Relaxed crystal structures

CoGa2Al6 (P-62m), relaxed in r2SCAN:
{"group": "P-62m", "cell": {"a": 6.832, "c": 3.462}, "sites": [["Co", "1a", 0, 0, 0], ["Ga", "2d", "1/3", "2/3", 0.5], ["Al", "3f", 0.3625, 0, 0], ["Al", "3g", 0.7534, 0, 0.5]]}

ErCdGa (P-62m), relaxed in r2SCAN:
{"group": "P-62m", "cell": {"a": 7.146, "c": 4.343}, "sites": [["Er", "3f", 0.4248, 0, 0], ["Cd", "3g", 0.751, 0, 0.5], ["Ga", "1a", 0, 0, 0], ["Ga", "2d", "1/3", "2/3", 0.5]]}

Zr6CoGa2 (P-62m), relaxed in r2SCAN:
{"group": "P-62m", "cell": {"a": 7.827, "c": 3.363}, "sites": [["Zr", "3f", 0.405, 0, 0], ["Zr", "3g", 0.7523, 0, 0.5], ["Co", "1a", 0, 0, 0], ["Ga", "2d", "1/3", "2/3", 0.5]]}

Lu3NiGa5 (P-62m), relaxed in r2SCAN:
{"group": "P-62m", "cell": {"a": 6.726, "c": 4.14}, "sites": [["Lu", "3f", 0.4081, 0, 0], ["Ni", "1a", 0, 0, 0], ["Ga", "2d", "1/3", "2/3", 0.5], ["Ga", "3g", 0.7643, 0, 0.5]]}

NdMgGa (P-62m), relaxed in r2SCAN:
{"group": "P-62m", "cell": {"a": 7.45, "c": 4.531}, "sites": [["Nd", "3f", 0.4228, 0, 0], ["Mg", "3g", 0.758, 0, 0.5], ["Ga", "1a", 0, 0, 0], ["Ga", "2d", "1/3", "2/3", 0.5]]}

TmMgGa (P-62m), relaxed in r2SCAN:
{"group": "P-62m", "cell": {"a": 7.161, "c": 4.367}, "sites": [["Tm", "3f", 0.4273, 0, 0], ["Mg", "3g", 0.7564, 0, 0.5], ["Ga", "1a", 0, 0, 0], ["Ga", "2d", "1/3", "2/3", 0.5]]}

TiNiGa (P-62m), relaxed in r2SCAN:
{"group": "P-62m", "cell": {"a": 6.742, "c": 3.109}, "sites": [["Ti", "3f", 0.3929, 0, 0], ["Ni", "1a", 0, 0, 0], ["Ni", "2d", "1/3", "2/3", 0.5], ["Ga", "3g", 0.7272, 0, 0.5]]}

Zr6NiGa2 (P-62m), relaxed in r2SCAN:
{"group": "P-62m", "cell": {"a": 7.803, "c": 3.404}, "sites": [["Zr", "3f", 0.4056, 0, 0], ["Zr", "3g", 0.7477, 0, 0.5], ["Ni", "1a", 0, 0, 0], ["Ga", "2d", "1/3", "2/3", 0.5]]}

SmCdGa (P-62m), relaxed in r2SCAN:
{"group": "P-62m", "cell": {"a": 7.32, "c": 4.439}, "sites": [["Sm", "3f", 0.4215, 0, 0], ["Cd", "3g", 0.7524, 0, 0.5], ["Ga", "1a", 0, 0, 0], ["Ga", "2d", "1/3", "2/3", 0.5]]}

HfNiGa (P-62m), relaxed in r2SCAN:
{"group": "P-62m", "cell": {"a": 6.811, "c": 3.385}, "sites": [["Hf", "3f", 0.402, 0, 0], ["Ni", "1a", 0, 0, 0], ["Ni", "2d", "1/3", "2/3", 0.5], ["Ga", "3g", 0.7396, 0, 0.5]]}
